Relaxed crystal structures

SrAu2Sn2 (P4/nmm), relaxed in r2SCAN:
{"group": "P4/nmm", "origin": 2, "cell": {"a": 4.725, "c": 11.284}, "sites": [["Sr", "2c", 0.25, 0.25, 0.238], ["Au", "2a", 0.75, 0.25, 0], ["Au", "2c", 0.25, 0.25, 0.6354], ["Sn", "2b", 0.75, 0.25, 0.5], ["Sn", "2c", 0.25, 0.25, 0.8731]]}

ScAuSn (F-43m), relaxed in r2SCAN:
{"group": "F-43m", "cell": {"a": 6.464}, "sites": [["Sc", "4a", 0, 0, 0], ["Sn", "4b", 0.5, 0.5, 0.5], ["Au", "4c", 0.25, 0.25, 0.25]]}

Sr2Sn (Pnma), relaxed in r2SCAN:
{"group": "Pnma", "cell": {"a": 8.462, "b": 5.377, "c": 10.101}, "sites": [["Sr", "4c", 0.0206, 0.25, 0.6793], ["Sr", "4c", 0.1544, 0.25, 0.0744], ["Sn", "4c", 0.2518, 0.25, 0.3941]]}

Rb4Au7Sn2 (R-3m), relaxed in r2SCAN:
{"group": "R-3m", "cell": {"a": 6.854, "c": 29.17}, "sites": [["Rb", "6c", 0, 0, 0.3157], ["Rb", "6c", 0, 0, 0.1877], ["Au", "3a", 0, 0, 0], ["Au", "18h", 0.1354, 0.2708, 0.0771], ["Sn", "6c", 0, 0, 0.4502]]}

Cs3AuSn4 (Pmmn), relaxed in r2SCAN:
{"group": "Pmmn", "origin": 2, "cell": {"a": 13.924, "b": 7.579, "c": 6.653}, "sites": [["Au", "2a", 0.25, 0.25, 0.3126], ["Sn", "4f", 0.3609, 0.25, 0.6645], ["Sn", "4e", 0.25, 0.454, 0.9599], ["Cs", "2b", 0.25, 0.75, 0.4492], ["Cs", "4f", 0.5099, 0.25, 0.1647]]}

Cs3AuSn2 (I-42m), relaxed in r2SCAN:
{"group": "I-42m", "cell": {"a": 9.946, "c": 14.377}, "sites": [["Sn", "8i", 0.1071, 0.1071, 0.9297], ["Cs", "8i", 0.2116, 0.2116, 0.2141], ["Cs", "4c", 0, 0.5, 0], ["Au", "4d", 0, 0.5, 0.25]]}

Cs5AuSn4 (R-3), no spin, relaxed in r2SCAN:
{"group": "R-3", "cell": {"a": 8.646, "c": 48.475}, "sites": [["Au", "6c", 0, 0, 0.3348], ["Sn", "6c", 0, 0, 0.056], ["Sn", "18f", 0.2074, 0.0211, 0.1059], ["Cs", "18f", 0.5696, 0.0084, 0.0503], ["Cs", "6c", 0, 0, 0.4589], ["Cs", "6c", 0, 0, 0.1828]]}

Cs5Au3Sn2 (P-4), relaxed in r2SCAN:
{"group": "P-4", "cell": {"a": 11.391, "c": 7.475}, "sites": [["Sn", "4h", 0.113, 0.0699, 0.8662], ["Cs", "4h", 0.2243, 0.1382, 0.3747], ["Cs", "4h", 0.714, 0.5932, 0.7769], ["Au", "4h", 0.7003, 0.5696, 0.2732], ["Cs", "2g", 0, 0.5, 0.1588], ["Au", "2g", 0, 0.5, 0.6508]]}

Cs5AuSn4 (I-4), no spin, relaxed in r2SCAN:
{"group": "I-4", "cell": {"a": 11.327, "c": 7.706}, "sites": [["Sn", "8g", 0.1232, 0.0493, 0.8691], ["Cs", "8g", 0.2369, 0.1281, 0.3797], ["Cs", "2c", 0, 0.5, 0.25], ["Au", "2d", 0, 0.5, 0.75]]}

Cs5AuSn4 (P-1), relaxed in r2SCAN:
{"group": "P-1", "cell": {"a": 11.877, "b": 12.446, "c": 8.996, "alpha": 76.8, "beta": 50.9, "gamma": 84.18}, "sites": [["Sn", "2i", 0.9443, 0.8407, 0.8432], ["Sn", "2i", 0.684, 0.759, 0.9171], ["Sn", "2i", 0.7466, 0.6611, 0.1884], ["Sn", "2i", 0.6537, 0.8872, 0.1793], ["Cs", "2i", 0.9156, 0.8412, 0.3219], ["Cs", "2i", 0.462, 0.4713, 0.2551], ["Cs", "2i", 0.0121, 0.5486, 0.7206], ["Cs", "2i", 0.7137, 0.092, 0.7374], ["Cs", "2i", 0.3313, 0.8238, 0.7378], ["Au", "2i", 0.2304, 0.6515, 0.1863]]}

Rb5AuSn4 (P-1), relaxed in r2SCAN:
{"group": "P-1", "cell": {"a": 11.264, "b": 12.086, "c": 8.583, "alpha": 76.61, "beta": 51.78, "gamma": 84.85}, "sites": [["Sn", "2i", 0.9533, 0.8409, 0.8275], ["Sn", "2i", 0.6734, 0.7566, 0.9145], ["Sn", "2i", 0.749, 0.6565, 0.1903], ["Sn", "2i", 0.6557, 0.8892, 0.1776], ["Rb", "2i", 0.9203, 0.842, 0.3178], ["Rb", "2i", 0.4626, 0.468, 0.2555], ["Rb", "2i", 0.0065, 0.5481, 0.7244], ["Rb", "2i", 0.7115, 0.0891, 0.7361], ["Rb", "2i", 0.3395, 0.8244, 0.7366], ["Au", "2i", 0.2344, 0.6544, 0.1901]]}

Cs5AuSn4 (P4/n), relaxed in r2SCAN:
{"group": "P4/n", "origin": 1, "cell": {"a": 11.362, "c": 8.007}, "sites": [["Sn", "8g", 0.1133, 0.0675, 0.8717], ["Cs", "8g", 0.2333, 0.142, 0.3177], ["Cs", "2c", 0, 0.5, 0.1056], ["Au", "2c", 0, 0.5, 0.5674]]}

Cs5AuSn4 (P-1), relaxed in r2SCAN:
{"group": "P-1", "cell": {"a": 13.072, "b": 10.347, "c": 7.762, "alpha": 91.23, "beta": 76.4, "gamma": 75.82}, "sites": [["Sn", "2i", 0.6838, 0.3496, 0.7363], ["Sn", "2i", 0.7988, 0.455, 0.963], ["Sn", "2i", 0.8031, 0.1614, 0.9424], ["Sn", "2i", 0.9256, 0.2743, 0.6469], ["Cs", "2i", 0.0436, 0.2377, 0.1148], ["Cs", "2i", 0.8039, 1.0253, 0.4304], ["Cs", "2i", 0.8086, 0.5977, 0.4482], ["Cs", "2i", 0.5625, 0.3582, 0.2924], ["Cs", "2i", 0.4398, 0.1872, 0.9021], ["Au", "2i", 0.4327, 0.1019, 0.4243]]}

Rb5AuSn4 (P-1), relaxed in r2SCAN:
{"group": "P-1", "cell": {"a": 8.705, "b": 8.73, "c": 12.814, "alpha": 69.81, "beta": 89.01, "gamma": 80.56}, "sites": [["Rb", "2i", 0.0035, 0.2609, 0.4709], ["Rb", "2i", 0.0441, 0.2422, 0.864], ["Rb", "2i", 0.3298, 0.3789, 0.1372], ["Rb", "2i", 0.4498, 0.8377, 0.1757], ["Rb", "2i", 0.4678, 0.7438, 0.504], ["Au", "2i", 0.2397, 0.5678, 0.3593], ["Sn", "2i", 0.0106, 0.1228, 0.218], ["Sn", "2i", 0.2526, 0.6072, 0.7912], ["Sn", "2i", 0.2703, 0.8145, 0.9266], ["Sn", "2i", 0.289, 0.96, 0.6863]]}

Rb5AuSn4 (P-1), relaxed in r2SCAN:
{"group": "P-1", "cell": {"a": 12.662, "b": 9.81, "c": 7.524, "alpha": 90.8, "beta": 76.19, "gamma": 76.83}, "sites": [["Sn", "2i", 0.6788, 0.3472, 0.7357], ["Sn", "2i", 0.7942, 0.4607, 0.9736], ["Sn", "2i", 0.7972, 0.1508, 0.9532], ["Sn", "2i", 0.9281, 0.2735, 0.6521], ["Rb", "2i", 0.0366, 0.2425, 0.1184], ["Rb", "2i", 0.8088, 0.0253, 0.4338], ["Rb", "2i", 0.8081, 0.596, 0.4524], ["Rb", "2i", 0.56, 0.3564, 0.2922], ["Rb", "2i", 0.432, 0.1814, 0.9014], ["Au", "2i", 0.4244, 0.1038, 0.4315]]}
